Relaxed structures: Cc Cu2SiS3(010) on F-43m BeSe(110)

1 cell of Cu2SiS3(010) on 2 of BeSe(110), with [001] along [1-1-2]; the film is strained by +1.4% and −0.8% in the plane and −0.4% along its normal. The learned potential PET-MAD placed the film on the substrate, for up to three pairs of terminations. DFT then relaxed up to 6 Å on each side of the interface, with the rest of the substrate held and the rest of the film rigid, and the same atoms of each slab alone.

The interface (20 Be, 16 Cu, 24 S, 20 Se and 8 Si atoms), relaxed in r2SCAN+rVV10:
88
Lattice="3.6455 5.1555 0 -3.6455 5.1555 0 0 0 51.84" pbc="T T F"
Se 0.002 1.208 6.52
Se 0.002 6.363 6.52
Be -1.821 7.365 7.068
Be 1.825 7.365 7.068
Be 0.003 0.011 8.399
Be 0.003 5.167 8.399
Se -1.821 3.871 8.461
Se 1.824 3.871 8.461
Se 0.001 1.28 10.268
Se 0.001 6.436 10.268
Be -1.821 7.729 10.29
Be 1.824 7.729 10.29
Be 0 0 12.089
Se -1.823 3.867 12.089
Se 1.823 3.867 12.089
Be 0 5.155 12.089
Se 0 1.289 13.912
Be -1.823 2.578 13.912
Be 1.823 2.578 13.912
Se 0 6.444 13.912
Be 0 0 15.735
Se -1.823 3.867 15.735
Se 1.823 3.867 15.735
Be 0 5.155 15.735
Se 0 1.289 17.557
Be -1.823 2.578 17.557
Be 1.823 2.578 17.557
Se 0 6.444 17.557
Se -1.825 3.87 19.356
Se 1.821 3.873 19.376
Be -3.64 5.156 19.373
Be -0.008 5.157 19.378
Se -0.011 1.294 21.184
Be -1.826 2.602 21.185
Se 0.005 6.448 21.197
Be -1.826 7.71 21.166
Se -1.828 3.852 22.974
Se 1.82 3.89 23.005
Be -3.547 5.178 23.018
Be -0.106 5.175 23.038
S 0.06 1.168 24.755
S -0.082 6.314 24.792
Si -1.835 7.564 24.853
Cu 1.812 7.575 24.906
S 1.811 3.648 26.539
Cu -0.034 10.171 26.617
Cu -0.028 4.995 26.674
S -1.862 3.658 26.787
S -0.071 1.127 28.497
Si -1.709 2.432 28.481
Cu -1.858 7.587 28.451
S 0.074 6.334 28.556
S -1.758 3.767 30.249
S 1.745 3.699 30.34
Si 0.108 5.004 30.343
Cu -0.05 10.182 30.379
S -0.049 6.23 32.039
Cu 1.764 7.585 32.115
Cu -1.882 7.588 32.224
S -0.047 1.073 32.298
S -1.898 3.7 33.999
Si -3.534 5.005 33.994
Cu -0.048 5.029 33.96
S 1.889 3.768 34.09
S 0.065 1.189 35.763
S -0.078 6.277 35.854
Si -1.715 7.582 35.857
Cu 1.773 7.605 35.893
S 1.774 3.652 37.554
Cu -0.059 10.162 37.63
Cu -0.059 5.01 37.739
S -1.87 3.651 37.812
S -0.076 1.122 39.514
Si -1.711 2.427 39.509
Cu -1.87 7.607 39.474
S 0.066 6.345 39.604
S -1.748 3.761 41.286
S 1.745 3.712 41.353
Si 0.103 5.023 41.385
Cu -0.04 10.189 41.45
S -0.027 6.254 43.069
Cu 1.808 7.641 43.237
S 0.033 1.115 43.349
Cu -1.757 7.782 43.376
Cu -0.023 4.522 44.47
Si -0.039 9.686 44.5
S -1.945 3.662 45.202
S 1.887 3.763 45.346

The strained slab of Cc Cu2SiS3(010) alone (16 Cu, 24 S and 8 Si atoms), relaxed in r2SCAN+rVV10:
48
Lattice="3.6455 5.1555 0 -3.6455 5.1555 0 0 0 34.56" pbc="T T F"
S 0.033 1.179 6.854
S -0.145 6.211 7.007
Si -1.885 7.086 7.729
Cu 1.768 7.104 7.71
S 1.861 3.701 8.847
Cu -3.571 5.196 8.815
Cu -0.019 5.03 8.967
S -1.862 3.662 9.142
Si -1.724 2.441 10.837
Cu -1.881 7.621 10.752
S -0.085 1.128 10.852
S 0.067 6.333 10.921
S -1.764 3.764 12.605
S 1.738 3.696 12.695
Si 0.102 5.001 12.698
Cu -0.056 10.18 12.735
S -0.055 6.227 14.395
Cu 1.757 7.582 14.471
Cu -1.889 7.585 14.58
S -0.054 1.071 14.653
Cu -0.054 5.027 16.316
S -1.905 3.697 16.355
S 1.882 3.765 16.445
Si 0.105 10.157 16.35
S 0.058 1.186 18.119
S -0.084 6.274 18.21
Si -1.721 7.579 18.213
Cu 1.766 7.602 18.249
S 1.768 3.649 19.909
Cu -0.066 10.16 19.985
Cu -0.066 5.007 20.094
S -1.877 3.648 20.168
Cu -1.877 7.604 21.83
S -0.082 1.119 21.869
Si 1.927 7.58 21.864
S 0.06 6.343 21.96
S -1.754 3.758 23.642
S 1.739 3.709 23.708
Si 0.096 5.02 23.741
Cu -0.046 10.186 23.806
S -0.034 6.251 25.424
Cu 1.802 7.638 25.592
S 0.027 1.112 25.705
Cu -1.763 7.779 25.732
Cu -0.03 4.519 26.825
Si -0.046 9.683 26.856
S -1.952 3.66 27.558
S 1.88 3.76 27.701
